Relaxed surfaces of AuTiW2 (P4/nmm)

Miller indices refer to the conventional cell with roughly a = 3.2 Å, c = 13.0 Å. A slab's termination, or an adsorbate's site, needn't be the most stable one. Unless it was free, the lattice is the bulk crystal's, which may come from another functional.

A (001) slab (2 Au, 2 Ti and 4 W atoms), relaxed in RPBE:
8
Lattice="3.2366 0 0 0 3.2366 0 0 0 25.6564" pbc="T T F"
Au 2.427 2.427 7.251
Ti 0.809 0.809 8.884
W 2.427 2.427 10.484
W 0.809 0.809 12.009
W 2.427 2.427 13.647
W 0.809 0.809 15.173
Ti 2.427 2.427 16.773
Au 0.809 0.809 18.405

A (001) slab with H added as an adsorbate (8 Au, 1 H, 8 Ti and 16 W atoms), relaxed in RPBE with the first 16 atoms held:
33
Lattice="6.4731 0 0 0 6.4731 0 0 0 25.6564" pbc="T T F"
Au 2.427 2.427 6.001
Au 5.664 2.427 6.001
Au 2.427 5.664 6.001
Au 5.664 5.664 6.001
Ti 0.809 0.809 7.634
Ti 4.046 0.809 7.634
Ti 0.809 4.046 7.634
Ti 4.046 4.046 7.634
W 2.427 2.427 9.234
W 5.664 2.427 9.234
W 2.427 5.664 9.234
W 5.664 5.664 9.234
W 0.809 0.809 10.759
W 4.046 0.809 10.759
W 0.809 4.046 10.759
W 4.046 4.046 10.759
W 2.427 2.429 12.405
W 5.664 2.429 12.391
W 2.427 5.663 12.405
W 5.664 5.662 12.391
W 0.813 0.809 13.923
W 4.042 0.809 13.923
W 0.819 4.046 13.92
W 4.036 4.046 13.92
Ti 5.664 2.451 15.481
Ti 5.664 5.64 15.481
Ti 2.427 2.396 15.574
Ti 2.427 5.695 15.574
Au 0.789 4.046 17.145
Au 4.066 4.046 17.145
Au 0.604 0.809 17.19
Au 4.251 0.809 17.19
H 2.427 0.809 17.405

A (001) slab with H added as an adsorbate (8 Au, 1 H, 8 Ti and 16 W atoms), relaxed in RPBE with the first 16 atoms held:
33
Lattice="6.4731 0 0 0 6.4731 0 0 0 25.6564" pbc="T T F"
Au 2.427 2.427 6.001
Au 5.664 2.427 6.001
Au 2.427 5.664 6.001
Au 5.664 5.664 6.001
Ti 0.809 0.809 7.634
Ti 4.046 0.809 7.634
Ti 0.809 4.046 7.634
Ti 4.046 4.046 7.634
W 2.427 2.427 9.234
W 5.664 2.427 9.234
W 2.427 5.664 9.234
W 5.664 5.664 9.234
W 0.809 0.809 10.759
W 4.046 0.809 10.759
W 0.809 4.046 10.759
W 4.046 4.046 10.759
W 2.426 2.426 12.397
W 5.666 2.426 12.397
W 2.426 5.666 12.397
W 5.666 5.666 12.397
W 0.809 0.809 13.949
W 4.046 0.809 13.917
W 0.809 4.046 13.917
W 4.046 4.046 13.913
Ti 2.442 2.442 15.524
Ti 5.649 2.442 15.524
Ti 2.442 5.649 15.524
Ti 5.649 5.649 15.524
Au 0.809 0.809 17.103
Au 4.046 0.81 17.134
Au 0.81 4.046 17.134
Au 4.046 4.046 17.164
H 0.809 0.809 18.734

A (001) slab with H added as an adsorbate (8 Au, 1 H, 8 Ti and 16 W atoms), relaxed in RPBE with the first 16 atoms held:
33
Lattice="6.4731 0 0 0 6.4731 0 0 0 25.6564" pbc="T T F"
Au 2.427 2.427 6.001
Au 5.664 2.427 6.001
Au 2.427 5.664 6.001
Au 5.664 5.664 6.001
Ti 0.809 0.809 7.634
Ti 4.046 0.809 7.634
Ti 0.809 4.046 7.634
Ti 4.046 4.046 7.634
W 2.427 2.427 9.234
W 5.664 2.427 9.234
W 2.427 5.664 9.234
W 5.664 5.664 9.234
W 0.809 0.809 10.759
W 4.046 0.809 10.759
W 0.809 4.046 10.759
W 4.046 4.046 10.759
W 2.427 2.427 12.397
W 5.664 2.427 12.398
W 2.427 5.664 12.398
W 5.664 5.664 12.397
W 0.812 0.812 13.923
W 4.043 0.812 13.923
W 0.812 4.043 13.923
W 4.043 4.043 13.923
Ti 5.664 2.427 15.493
Ti 2.427 5.664 15.493
Ti 2.427 2.427 15.572
Ti 5.664 5.664 15.555
Au 0.78 0.78 17.123
Au 4.075 0.78 17.123
Au 0.78 4.075 17.123
Au 4.075 4.075 17.123
H 2.427 2.427 17.572
